Relaxed structures from a DFT study of these cases:
- tetrakis(dimethylamido)hafnium adsorbed on a full inhibitor layer of trimethoxy(propyl)silane (bound by Si(nPr)(OMe)3 → SiC5H13O2* + CH2O* + ½ H2; 2.0 per nm²), less one molecule per cell, on bare W(110)
- the reaction [CH2O]* + Hf(NMe2)4 → NMe2* + [CH2O]Hf(NMe2)3* (Hf(NMe2)4 = tetrakis(dimethylamido)hafnium) at a full inhibitor layer of trimethoxy(propyl)silane (bound by Si(nPr)(OMe)3 → SiC5H13O2* + CH2O* + ½ H2; 2.0 per nm²) on bare W(110)
- the reaction Hf(NMe2)4 → C8H23HfN4* + H* (by C-H scission; Hf(NMe2)4 = tetrakis(dimethylamido)hafnium) at a full inhibitor layer of trimethoxy(propyl)silane (bound by Si(nPr)(OMe)3 → SiC5H13O2* + CH2O* + ½ H2; 2.0 per nm²), less one molecule per cell, on bare W(110)
- the reaction Hf(NMe2)4 → Hf(NMe2)3* + NMe2* (Hf(NMe2)4 = tetrakis(dimethylamido)hafnium) at a full inhibitor layer of trimethoxy(propyl)silane (bound by Si(nPr)(OMe)3 → SiC5H13O2* + CH2O* + ½ H2; 2.0 per nm²) on bare W(110)
- the reaction Hf(NMe2)4 → C8H23HfN4* + H* (by C-H scission; Hf(NMe2)4 = tetrakis(dimethylamido)hafnium) at a full inhibitor layer of trimethoxy(propyl)silane (bound by Si(nPr)(OMe)3 → SiC5H13O2* + CH2O* + ½ H2; 2.0 per nm²) on bare W(110)
- tetrakis(dimethylamido)hafnium adsorbed on a full inhibitor layer of trimethoxy(propyl)silane (bound by Si(nPr)(OMe)3 → SiC5H13O2* + CH2O* + ½ H2; 2.0 per nm²) on bare W(110)

They can include metastable forms and reference structures, such as a clean host or a free molecule. Learned potentials proposed many of the starting structures, and made any amorphous part.

A slab (C26H69HfN4O9Si3W84), relaxed in r2SCAN+rVV10 with the first 42 atoms held:
196
Lattice="12.9382 0 0 -5.9863 11.47 0 0 0 30" pbc="T T F"
W 3.862 0.273 6
W 11.586 0.819 6
W 6.373 1.365 6
W 1.159 1.912 6
W 8.883 2.458 6
W 3.669 3.004 6
W -1.545 3.55 6
W 6.179 4.096 6
W 0.965 4.643 6
W 8.69 5.189 6
W 3.476 5.735 6
W -1.738 6.281 6
W 5.986 6.827 6
W 0.772 7.374 6
W 8.497 7.92 6
W 3.283 8.466 6
W -1.931 9.012 6
W 5.793 9.558 6
W 0.579 10.104 6
W -4.635 10.651 6
W 3.09 11.197 6
W 0 0 8.235
W 7.724 0.546 8.235
W 2.51 1.092 8.235
W 10.235 1.639 8.235
W 5.021 2.185 8.235
W -0.193 2.731 8.235
W 7.531 3.277 8.235
W 2.317 3.823 8.235
W 10.042 4.37 8.235
W 4.828 4.916 8.235
W -0.386 5.462 8.235
W 7.338 6.008 8.235
W 2.124 6.554 8.235
W -3.09 7.101 8.235
W 4.635 7.647 8.235
W -0.579 8.193 8.235
W 7.145 8.739 8.235
W 1.931 9.285 8.235
W -3.283 9.832 8.235
W 4.441 10.378 8.235
W -0.772 10.924 8.235
W 0.951 4.638 10.438
W 0.804 7.38 10.445
W -4.622 10.645 10.415
W 3.872 0.271 10.487
W 11.586 0.815 10.459
W 6.373 1.361 10.482
W 1.15 1.921 10.478
W 8.87 2.467 10.476
W 3.667 2.985 10.472
W -1.553 3.528 10.492
W 6.174 4.102 10.482
W 8.692 5.192 10.49
W 3.482 5.732 10.467
W -1.739 6.28 10.466
W 5.978 6.834 10.467
W 8.497 7.906 10.483
W 3.295 8.493 10.498
W -1.928 9.003 10.474
W 5.785 9.559 10.463
W 0.58 10.106 10.493
W 3.078 11.206 10.499
W 7.712 0.512 12.633
W 10.094 4.432 12.647
W 4.809 4.92 12.597
W -0.353 5.42 12.602
W 2.121 6.519 12.573
W -0.532 8.119 12.606
W 7.179 8.75 12.613
W -3.304 9.833 12.631
W 6.966 11.411 12.566
W 2.458 1.075 12.68
W 10.201 1.633 12.73
W 5 2.16 12.699
W -0.202 2.756 12.693
W 7.487 3.283 12.656
W 2.315 3.812 12.682
W 7.346 6.025 12.71
W -3.047 7.17 12.733
W 4.593 7.625 12.693
W 1.937 9.289 12.746
W -0.79 10.918 12.675
W 4.456 10.408 12.787
O 11.667 1.894 14.328
O -2.041 9.975 14.292
C 11.705 0.463 14.377
O 8.526 6.562 14.406
C -1.93 8.53 14.355
H 12.818 0.187 14.526
C 7.402 7.395 14.478
H -0.823 8.311 14.613
H 7.683 8.485 14.646
Si 9.188 2.701 14.809
Si 3.05 2.754 14.817
O 2.583 1.076 14.905
O 4.757 2.417 14.938
O 7.563 3.233 14.892
O 9.968 4.223 14.872
O 4.392 7.623 14.92
Si 3.851 9.258 14.907
O 2.125 9.07 15.048
H -2.453 8.148 15.238
H 11.262 0.124 15.309
H 6.303 4.793 15.263
H 6.71 7.088 15.264
H 2.768 6.443 15.441
H -1.054 4.409 15.641
H 4.362 5.684 15.578
H -4.259 10.839 15.622
H 1.622 11.008 15.615
H 4.794 0.462 15.665
H 6.337 1.355 15.668
C 3.81 6.613 15.735
H 0.326 9.807 15.706
C 5.266 1.432 15.846
C 7.074 4.233 15.795
C -2.074 4.758 15.841
H -2.111 5.845 15.755
C 1.912 0.394 15.949
C 1.39 9.969 15.88
H 6.462 9.869 16.029
H 2.135 4.514 16.097
H 7.879 4.913 16.083
H 0.961 0.88 16.192
H 9.321 0.805 16.253
C 2.447 3.527 16.449
C 9.514 1.859 16.47
H 10.59 1.922 16.674
H 1.5 3.026 16.698
H 6.642 3.747 16.67
H 1.047 7.559 16.725
C 4.389 9.73 16.668
H 2.541 0.379 16.842
H 10.551 4.46 16.846
H 3.859 6.913 16.786
H 8.919 7.504 16.826
H 5.081 1.754 16.874
C 5.894 9.579 16.921
H 1.63 9.789 16.932
H 4.087 10.751 16.91
H -0.329 6.506 17.036
H -2.473 9.454 16.973
H 6.132 8.522 17.08
H 1.311 5.908 17.308
H 4.365 3.812 17.436
C 0.664 6.791 17.41
H 3.832 9.098 17.372
H 7.647 2.15 17.512
C 8.717 2.23 17.722
C 3.312 3.679 17.71
H 12.154 0 17.941
C 9.004 7.41 17.921
H 8.893 3.277 17.995
C -2.43 9.283 18.06
C 6.37 10.407 18.109
H 3.028 4.607 18.221
H 8.879 6.352 18.168
H 3.513 1.584 18.302
H 7.443 10.294 18.28
N -2.664 7.896 18.411
H 8.158 7.961 18.359
H -1.437 9.606 18.399
H -3.169 9.956 18.524
H -1.404 3.159 18.588
H 0.013 4.219 18.561
H 8.808 0.282 18.666
C 3.173 2.538 18.711
N 0.583 7.244 18.786
H 2.249 8.551 18.773
C 9.05 1.322 18.902
H 2.127 2.411 19.003
H 5.848 10.118 19.025
H 10.114 1.361 19.148
C -0.803 3.857 19.192
H 2.613 6.887 19.25
C 1.849 7.679 19.315
H 3.751 2.733 19.617
Hf -1.264 6.968 19.567
N -1.591 4.96 19.689
H 8.49 1.6 19.798
H -0.361 3.269 20.012
H 9.541 3.899 20.043
H 1.746 7.963 20.364
C 10.275 4.527 20.566
H 9.736 5.39 20.973
H -2.402 9.519 21.044
H 10.655 3.945 21.42
N -1.3 7.779 21.43
C -1.927 9.001 21.88
H -0.221 6.126 22.154
H -1.197 9.688 22.335
C -0.67 7.057 22.517
H -2.702 8.806 22.637
H 0.128 7.646 22.991
H -1.392 6.79 23.304

A slab (C26H69HfN4O9Si3W84), relaxed in r2SCAN+rVV10 with the first 42 atoms held:
196
Lattice="12.9382 0 0 -5.9863 11.47 0 0 0 30" pbc="T T F"
W 3.862 0.273 6
W 11.586 0.819 6
W 6.373 1.365 6
W 1.159 1.912 6
W 8.883 2.458 6
W 3.669 3.004 6
W -1.545 3.55 6
W 6.179 4.096 6
W 0.965 4.643 6
W 8.69 5.189 6
W 3.476 5.735 6
W -1.738 6.281 6
W 5.986 6.827 6
W 0.772 7.374 6
W 8.497 7.92 6
W 3.283 8.466 6
W -1.931 9.012 6
W 5.793 9.558 6
W 0.579 10.104 6
W -4.635 10.651 6
W 3.09 11.197 6
W 0 0 8.235
W 7.724 0.546 8.235
W 2.51 1.092 8.235
W 10.235 1.639 8.235
W 5.021 2.185 8.235
W -0.193 2.731 8.235
W 7.531 3.277 8.235
W 2.317 3.823 8.235
W 10.042 4.37 8.235
W 4.828 4.916 8.235
W -0.386 5.462 8.235
W 7.338 6.008 8.235
W 2.124 6.554 8.235
W -3.09 7.101 8.235
W 4.635 7.647 8.235
W -0.579 8.193 8.235
W 7.145 8.739 8.235
W 1.931 9.285 8.235
W -3.283 9.832 8.235
W 4.441 10.378 8.235
W -0.772 10.924 8.235
W 0.951 4.639 10.437
W 0.805 7.38 10.442
W -4.621 10.643 10.415
W 3.872 0.274 10.486
W 11.589 0.812 10.458
W 6.375 1.363 10.483
W 1.15 1.921 10.477
W 8.87 2.466 10.477
W 3.668 2.986 10.472
W -1.552 3.525 10.49
W 6.174 4.103 10.484
W 8.69 5.19 10.488
W 3.482 5.732 10.468
W -1.741 6.279 10.463
W 5.976 6.834 10.469
W 8.496 7.905 10.483
W 3.295 8.493 10.499
W -1.928 9.003 10.47
W 5.785 9.558 10.466
W 0.58 10.108 10.491
W 3.081 11.207 10.503
W 7.715 0.512 12.636
W 10.091 4.424 12.637
W 4.808 4.922 12.603
W -0.355 5.421 12.597
W 2.12 6.519 12.574
W -0.536 8.12 12.595
W 7.178 8.748 12.617
W -3.304 9.831 12.627
W 6.966 11.407 12.566
W 2.459 1.075 12.674
W 10.2 1.632 12.744
W 4.999 2.168 12.699
W -0.202 2.759 12.687
W 7.49 3.284 12.663
W 2.317 3.812 12.685
W 7.345 6.024 12.714
W -3.053 7.168 12.725
W 4.59 7.624 12.697
W 1.931 9.289 12.744
W -0.79 10.922 12.671
W 4.455 10.403 12.791
O 11.683 1.904 14.337
C -1.925 8.545 14.337
O -2.036 9.989 14.286
C 11.738 0.475 14.379
O 8.525 6.557 14.413
H -0.089 0.211 14.542
C 7.398 7.389 14.486
H -0.817 8.324 14.589
H 7.674 8.479 14.658
Si 3.019 2.75 14.83
Si 9.241 2.703 14.837
O 2.563 1.063 14.893
O 4.736 2.426 14.928
O 7.61 3.232 14.879
O 10.002 4.241 14.867
O 4.377 7.632 14.938
Si 3.815 9.26 14.909
O 2.092 9.042 15.026
H -2.45 8.153 15.21
H 11.271 0.112 15.289
H -1.474 5.598 15.265
H 6.704 7.075 15.269
H 6.172 4.565 15.427
H 2.765 6.426 15.457
H -4.327 10.805 15.504
H 6.345 1.377 15.619
H 4.371 5.698 15.608
H 4.807 0.49 15.701
H 0.272 9.763 15.653
H 1.594 10.936 15.731
C 5.283 1.464 15.84
C 7.089 4.15 15.844
C -1.954 4.754 15.764
C 3.803 6.619 15.755
C 2.037 0.263 15.939
C 1.328 9.886 15.893
H -1.198 3.995 15.983
H 7.807 4.953 16.025
H 6.393 9.906 16.111
H 1.304 3.097 16.426
H 2.347 4.475 16.449
H 1.224 0.784 16.457
H 10.36 1.29 16.512
C 9.47 1.921 16.544
C 2.367 3.382 16.496
H 0.906 7.367 16.504
H 8.622 1.223 16.606
H 2.825 0.015 16.656
H -2.435 5.095 16.685
C 4.293 9.783 16.671
H 6.868 3.608 16.767
H 3.843 6.928 16.805
H -0.804 7.015 16.76
H -3.704 7.294 16.768
H 5.141 1.816 16.864
H 1.506 9.608 16.935
H 3.971 10.811 16.852
C 5.788 9.634 16.984
H 0.423 5.816 17.203
C 0.192 6.893 17.191
H 6.013 8.578 17.167
H -2.884 8.795 17.251
H 3.712 9.177 17.378
C -3.589 8.022 17.588
H 8.374 8.513 17.723
H 3.183 1.867 17.829
C 9.517 2.745 17.84
C 2.933 2.93 17.846
H 8.845 3.604 17.791
H 12.023 0.067 17.991
H 10.52 3.158 17.973
H 3.875 3.456 18.039
C 6.222 10.475 18.18
H 5.395 0.178 18.386
H 7.287 10.36 18.4
N 0.233 7.473 18.518
H 2.272 8.047 18.521
H 8.637 5.656 18.576
H 1.047 2.587 18.849
N -3.125 7.395 18.811
H 8.132 1.519 18.972
C 1.958 3.175 18.993
H 1.662 4.226 19.042
H 9.818 1.033 19.141
C 9.154 1.898 19.056
H 1.97 6.409 19.113
C 1.56 7.431 19.092
H 5.661 10.2 19.078
H 0.576 10.517 19.09
H -3.014 11.429 19.073
C 8.853 6.443 19.316
C -0.355 11.056 19.285
H 7.892 6.923 19.56
Hf -1.381 8.1 19.595
N -1.418 10.136 19.617
C -2.658 10.822 19.921
H 9.226 2.47 19.984
H 2.386 2.898 19.96
H 5.821 0.3 20.101
H 1.553 7.805 20.121
H 9.226 5.959 20.221
H -3.449 10.105 20.165
H -0.89 5.526 20.637
H 3.438 0.031 20.78
N -1.178 7.428 21.498
C -0.92 6.007 21.624
H 0.046 5.806 22.111
H -1.699 5.498 22.212
H -1.382 9.166 22.641
C -1.194 8.1 22.776
H -0.236 7.989 23.306
H -1.976 7.696 23.437

A slab (C18H45O9Si3W84), relaxed in r2SCAN+rVV10 with the first 42 atoms held:
159
Lattice="12.9382 0 0 -5.9863 11.47 0 0 0 27.5" pbc="T T F"
W 3.862 0.273 6
W 11.586 0.819 6
W 6.373 1.365 6
W 1.159 1.912 6
W 8.883 2.458 6
W 3.669 3.004 6
W -1.545 3.55 6
W 6.179 4.096 6
W 0.965 4.643 6
W 8.69 5.189 6
W 3.476 5.735 6
W -1.738 6.281 6
W 5.986 6.827 6
W 0.772 7.374 6
W 8.497 7.92 6
W 3.283 8.466 6
W -1.931 9.012 6
W 5.793 9.558 6
W 0.579 10.104 6
W -4.635 10.651 6
W 3.09 11.197 6
W 0 0 8.235
W 7.724 0.546 8.235
W 2.51 1.092 8.235
W 10.235 1.639 8.235
W 5.021 2.185 8.235
W -0.193 2.731 8.235
W 7.531 3.277 8.235
W 2.317 3.823 8.235
W 10.042 4.37 8.235
W 4.828 4.916 8.235
W -0.386 5.462 8.235
W 7.338 6.008 8.235
W 2.124 6.554 8.235
W -3.09 7.101 8.235
W 4.635 7.647 8.235
W -0.579 8.193 8.235
W 7.145 8.739 8.235
W 1.931 9.285 8.235
W -3.283 9.832 8.235
W 4.441 10.378 8.235
W -0.772 10.924 8.235
W 11.593 0.815 10.45
W -4.622 10.644 10.418
W 3.868 0.278 10.483
W 6.376 1.365 10.478
W 1.152 1.925 10.478
W 8.873 2.465 10.472
W 3.671 2.995 10.476
W -1.551 3.519 10.493
W 6.17 4.103 10.488
W 0.96 4.652 10.454
W 8.695 5.186 10.491
W 3.485 5.734 10.493
W -1.74 6.276 10.462
W 5.991 6.824 10.45
W 0.806 7.377 10.453
W 8.498 7.907 10.475
W 3.274 8.468 10.495
W -1.931 9.005 10.463
W 5.773 9.557 10.468
W 0.571 10.113 10.475
W 3.085 11.197 10.495
W 7.707 0.529 12.621
W 10.087 4.411 12.647
W 4.807 4.954 12.639
W -0.368 5.419 12.589
W -0.546 8.136 12.581
W 7.181 8.742 12.616
W -3.297 9.83 12.63
W 6.978 11.409 12.558
W 2.456 1.073 12.673
W 10.199 1.617 12.735
W 5.003 2.172 12.696
W -0.201 2.742 12.695
W 7.495 3.285 12.659
W 2.321 3.807 12.694
W 7.324 6.027 12.704
W 2.119 6.512 12.741
W -3.053 7.17 12.716
W 4.572 7.692 12.712
W 1.923 9.321 12.698
W 4.472 10.41 12.697
W -0.794 10.926 12.665
O 11.662 1.814 14.335
C -1.969 8.571 14.338
O -2.05 10.014 14.293
C 11.678 0.375 14.359
O 8.567 6.548 14.38
C 7.448 7.384 14.463
H -0.85 8.349 14.546
H 12.765 0.073 14.567
H 7.737 8.474 14.619
Si 9.243 2.651 14.833
Si 3.051 2.769 14.845
O 2.557 1.087 14.877
O 4.764 2.384 14.885
O 7.614 3.173 14.89
O 9.988 4.207 14.862
O 2.224 6.659 14.936
Si 3.402 7.945 14.929
O 2.249 9.275 14.866
H -2.462 8.194 15.241
H 5.166 11.463 15.239
H 6.772 7.072 15.255
H 6.192 4.508 15.499
H 0.235 6.739 15.487
H 0.769 10.511 15.531
H -4.325 10.837 15.517
H 6.335 1.308 15.605
H -1.028 4.253 15.624
H -1.921 5.797 15.6
H 4.768 0.463 15.685
C 5.273 1.424 15.814
C -2.002 4.726 15.786
H 1.075 5.208 15.776
C 1.177 6.293 15.82
C 1.259 9.591 15.846
C 1.942 0.343 15.916
C 7.143 4.115 15.862
H 0.511 8.801 15.91
H 6.159 9.289 15.926
H 7.86 4.93 15.974
H 1.05 0.861 16.288
H 3.227 11.402 16.262
H 3.542 5.253 16.466
C 9.611 2.026 16.581
H 2.646 0.2 16.74
H 10.699 1.954 16.683
C 2.744 3.253 16.659
H 5.128 1.792 16.835
H 1.68 3.49 16.777
H 6.996 3.596 16.814
H -2.342 4.551 16.809
H 1.407 6.613 16.84
H 5.675 6.9 16.798
C 3.871 8.107 16.784
H 1.728 9.725 16.822
C 8.963 0.71 16.993
H 7.874 0.807 16.954
C 6.218 8.996 16.978
H 3.639 9.141 17.064
H 4.655 4.103 17.151
C 3.605 4.411 17.162
H 7.262 8.771 17.211
H 2.919 2.377 17.296
H 9.297 2.815 17.277
H 3.159 7.488 17.345
C 5.294 7.817 17.261
H 5.916 9.859 17.578
H 5.29 7.622 18.34
C 9.377 0.27 18.393
H 10.46 0.139 18.453
C 3.235 4.857 18.571
H 2.196 5.195 18.615
H 2.923 10.796 18.684
H 3.871 5.673 18.92
H 9.097 1.023 19.134
H 3.334 4.029 19.279

A slab (C18H45O9Si3W84), relaxed in r2SCAN+rVV10 with the first 42 atoms held:
159
Lattice="12.9382 0 0 -5.9863 11.47 0 0 0 27.5" pbc="T T F"
W 3.862 0.273 6
W 11.586 0.819 6
W 6.373 1.365 6
W 1.159 1.912 6
W 8.883 2.458 6
W 3.669 3.004 6
W -1.545 3.55 6
W 6.179 4.096 6
W 0.965 4.643 6
W 8.69 5.189 6
W 3.476 5.735 6
W -1.738 6.281 6
W 5.986 6.827 6
W 0.772 7.374 6
W 8.497 7.92 6
W 3.283 8.466 6
W -1.931 9.012 6
W 5.793 9.558 6
W 0.579 10.104 6
W -4.635 10.651 6
W 3.09 11.197 6
W 0 0 8.235
W 7.724 0.546 8.235
W 2.51 1.092 8.235
W 10.235 1.639 8.235
W 5.021 2.185 8.235
W -0.193 2.731 8.235
W 7.531 3.277 8.235
W 2.317 3.823 8.235
W 10.042 4.37 8.235
W 4.828 4.916 8.235
W -0.386 5.462 8.235
W 7.338 6.008 8.235
W 2.124 6.554 8.235
W -3.09 7.101 8.235
W 4.635 7.647 8.235
W -0.579 8.193 8.235
W 7.145 8.739 8.235
W 1.931 9.285 8.235
W -3.283 9.832 8.235
W 4.441 10.378 8.235
W -0.772 10.924 8.235
W 0.951 4.639 10.436
W 0.803 7.381 10.445
W -4.622 10.645 10.416
W 3.871 0.272 10.488
W 11.587 0.813 10.459
W 6.374 1.361 10.482
W 1.151 1.921 10.479
W 8.87 2.467 10.476
W 3.667 2.985 10.472
W -1.553 3.527 10.491
W 6.175 4.103 10.481
W 8.692 5.191 10.489
W 3.482 5.733 10.466
W -1.74 6.28 10.465
W 5.977 6.834 10.467
W 8.497 7.906 10.483
W 3.294 8.494 10.499
W -1.928 9.003 10.472
W 5.784 9.559 10.464
W 0.58 10.107 10.493
W 3.079 11.206 10.501
W 7.713 0.511 12.635
W 10.095 4.43 12.645
W 4.808 4.919 12.598
W -0.355 5.421 12.597
W 2.12 6.52 12.572
W -0.537 8.121 12.603
W 7.178 8.749 12.613
W -3.306 9.834 12.63
W 6.967 11.407 12.568
W 2.456 1.077 12.683
W 10.2 1.632 12.733
W 5.001 2.163 12.697
W -0.201 2.755 12.687
W 7.491 3.284 12.656
W 2.317 3.815 12.68
W 7.347 6.024 12.711
W -3.051 7.171 12.732
W 4.593 7.622 12.693
W 1.935 9.293 12.747
W -0.791 10.919 12.675
W 4.454 10.405 12.793
O 11.68 1.889 14.323
O -2.042 9.982 14.286
C 11.716 0.458 14.381
O 8.529 6.56 14.407
C -1.948 8.536 14.357
H 12.829 0.179 14.537
C 7.405 7.39 14.48
H -0.841 8.308 14.603
H 7.68 8.48 14.649
Si 9.206 2.704 14.814
Si 3.056 2.774 14.816
O 2.58 1.099 14.912
O 4.766 2.42 14.933
O 7.582 3.238 14.886
O 9.991 4.23 14.882
O 4.395 7.615 14.924
Si 3.838 9.247 14.91
O 2.121 9.011 15.03
H -2.469 8.17 15.247
H 11.263 0.122 15.309
H 6.267 4.744 15.288
H 6.711 7.077 15.261
H -0.966 4.294 15.495
H 4.273 5.653 15.499
H 4.824 0.448 15.611
H 2.752 6.554 15.619
H 6.352 1.362 15.66
H -1.926 5.775 15.736
H 0.292 9.668 15.686
H -4.148 10.834 15.687
C 5.277 1.419 15.825
C 7.074 4.218 15.801
C -1.946 4.685 15.788
C 3.835 6.616 15.769
C 1.344 9.787 15.943
H 1.594 10.851 15.854
C 1.973 0.405 15.986
H 7.858 4.928 16.067
H 6.439 9.851 16.055
H 1 0.842 16.238
H 2.194 4.54 16.22
H 9.236 0.851 16.353
C 9.536 1.894 16.489
C 2.468 3.51 16.47
H 10.626 1.871 16.616
H 1.507 3.022 16.688
H 6.685 3.713 16.685
C 4.363 9.723 16.676
H -2.19 4.364 16.804
H 4.059 6.858 16.813
H 2.621 0.449 16.867
H 5.071 1.71 16.858
C 5.863 9.521 16.927
H 4.096 10.757 16.904
H 6.074 8.452 17.022
H 1.526 9.445 16.965
H 3.787 9.116 17.388
H 4.347 3.892 17.468
H 7.803 2.242 17.726
C 3.348 3.519 17.721
C 8.882 2.415 17.773
H 9.009 3.498 17.871
H 3.489 2.499 18.095
H 6.197 11.335 18.062
C 6.359 10.258 18.165
H 7.427 10.094 18.334
H 2.613 5.406 18.491
C 2.755 4.378 18.833
H 9.309 0.642 18.949
C 9.445 1.725 19.012
H 10.517 1.913 19.105
H 1.777 3.998 19.137
H 5.822 9.933 19.059
H 3.397 4.402 19.717
H 8.96 2.074 19.926

A slab (C26H69HfN4O9Si3W84), relaxed in r2SCAN+rVV10 with the first 42 atoms held:
196
Lattice="12.9382 0 0 -5.9863 11.47 0 0 0 30" pbc="T T F"
W 3.862 0.273 6
W 11.586 0.819 6
W 6.373 1.365 6
W 1.159 1.912 6
W 8.883 2.458 6
W 3.669 3.004 6
W -1.545 3.55 6
W 6.179 4.096 6
W 0.965 4.643 6
W 8.69 5.189 6
W 3.476 5.735 6
W -1.738 6.281 6
W 5.986 6.827 6
W 0.772 7.374 6
W 8.497 7.92 6
W 3.283 8.466 6
W -1.931 9.012 6
W 5.793 9.558 6
W 0.579 10.104 6
W -4.635 10.651 6
W 3.09 11.197 6
W 0 0 8.235
W 7.724 0.546 8.235
W 2.51 1.092 8.235
W 10.235 1.639 8.235
W 5.021 2.185 8.235
W -0.193 2.731 8.235
W 7.531 3.277 8.235
W 2.317 3.823 8.235
W 10.042 4.37 8.235
W 4.828 4.916 8.235
W -0.386 5.462 8.235
W 7.338 6.008 8.235
W 2.124 6.554 8.235
W -3.09 7.101 8.235
W 4.635 7.647 8.235
W -0.579 8.193 8.235
W 7.145 8.739 8.235
W 1.931 9.285 8.235
W -3.283 9.832 8.235
W 4.441 10.378 8.235
W -0.772 10.924 8.235
W -4.623 10.645 10.407
W 3.873 0.267 10.478
W 11.587 0.823 10.461
W 6.372 1.356 10.472
W 1.154 1.923 10.473
W 8.87 2.468 10.472
W 3.664 2.981 10.473
W -1.542 3.553 10.514
W 6.171 4.104 10.475
W 0.959 4.638 10.456
W 8.691 5.192 10.488
W 3.479 5.729 10.47
W -1.742 6.28 10.463
W 5.976 6.838 10.463
W 0.794 7.358 10.46
W 8.495 7.911 10.469
W 3.294 8.491 10.501
W -1.922 9.001 10.466
W 5.781 9.567 10.455
W 0.586 10.101 10.485
W 3.082 11.209 10.501
W 7.712 0.514 12.623
W 7.454 3.28 12.635
W 4.846 4.934 12.601
W 2.123 6.538 12.59
W -0.528 8.119 12.59
W 7.183 8.765 12.594
W -3.296 9.83 12.617
W 6.969 11.413 12.567
W 2.462 1.056 12.665
W 10.18 1.647 12.742
W 5.004 2.135 12.682
W -0.196 2.744 12.68
W 2.364 3.756 12.71
W 10.06 4.441 12.654
W 7.338 6.042 12.703
W -3.053 7.169 12.697
W 4.616 7.64 12.691
W 1.947 9.301 12.742
W -0.785 10.905 12.667
W -0.368 5.407 12.8
W 4.478 10.418 12.783
H 3.087 5.161 13.721
O 11.683 1.912 14.317
C -1.925 8.509 14.315
O -2.04 9.951 14.287
C 11.734 0.487 14.383
O 8.52 6.597 14.386
C 7.423 7.462 14.449
H -0.091 0.217 14.538
H -0.834 8.267 14.601
H 7.741 8.55 14.59
Si 9.072 2.647 14.811
O 2.536 0.987 14.914
O 4.756 2.244 14.898
Si 3.057 2.627 14.862
O 7.435 3.152 14.86
O 9.844 4.159 14.904
O 4.418 7.67 14.934
Si 3.911 9.308 14.933
H 1.429 7.074 15.008
O 2.189 9.203 15.018
H 0.78 4.531 15.106
C -0.165 5.084 15.061
H -2.481 8.091 15.156
H 11.282 0.154 15.313
H -0.943 4.358 15.291
H 6.75 7.198 15.26
H 4.885 0.233 15.42
H 5.783 4.155 15.497
H 7.278 5.117 15.502
H 4.045 5.761 15.566
H -4.285 10.74 15.63
C 5.264 1.205 15.743
H 6.347 1.231 15.656
C 6.848 4.141 15.713
H 1.507 11.037 15.685
H -2.479 5.892 15.774
H 0.348 9.701 15.759
C 1.395 9.973 15.908
C 1.972 0.263 15.992
C 1.213 6.705 16.033
C 4.415 6.703 15.971
C 9.95 4.98 16.067
N -0.105 6.121 16.08
H 6.518 9.929 16.108
H 9.165 0.742 16.241
H 1.981 5.968 16.276
H 1.081 0.77 16.379
H 2.702 4.416 16.403
H 5.428 6.547 16.355
C 9.369 1.791 16.474
H 8.972 5.238 16.459
C 2.691 3.338 16.585
H 10.451 1.838 16.661
H 1.322 7.56 16.704
C 4.433 9.777 16.7
H 2.707 0.162 16.797
H 4.969 1.384 16.778
H 1.634 3.126 16.79
H 7.016 3.875 16.758
H 10.514 4.444 16.838
H 3.776 7.03 16.793
H -3.94 8.558 16.798
H 1.684 9.775 16.945
H 4.136 10.802 16.925
C 5.934 9.627 16.985
H 6.18 8.573 17.148
H -2.27 9.071 17.088
H -0.548 3.495 17.439
H 3.862 9.161 17.408
H 7.528 2.106 17.564
H 4.595 3.176 17.609
C -3.143 8.603 17.561
C 8.605 2.139 17.755
C 3.529 3.086 17.842
Hf -0.901 6.606 17.918
H 12.165 0.041 18.027
H 8.115 6.596 18.029
H 8.83 3.164 18.072
N -2.826 7.3 18.1
H 3.376 2.066 18.211
C 6.372 10.446 18.194
H -3.489 9.294 18.347
H 7.437 10.327 18.403
C -0.694 3.522 18.522
H 8.613 0.154 18.631
H 3.485 5.096 18.634
C 8.958 6.708 18.734
H 11.352 2.924 18.765
C 8.915 1.171 18.895
C 3.198 4.088 18.946
H 1.869 6.717 18.911
H 2.266 8.445 18.897
H 0.165 3.011 18.986
N -0.824 4.883 18.993
N 0.191 7.985 18.974
H 9.985 1.144 19.115
H 9.199 5.719 19.129
H 5.817 10.151 19.088
H 2.127 4.106 19.16
H 0.349 10.089 19.177
C 1.568 7.692 19.305
H -1.288 9.426 19.348
H 8.589 7.329 19.567
C -0.235 9.235 19.561
H 8.388 1.448 19.811
H 3.73 3.864 19.874
C -0.933 4.94 20.438
H 1.726 7.666 20.394
H -0.11 9.234 20.655
H -1.812 4.384 20.8
H -1.031 5.975 20.778
H -0.048 4.507 20.929
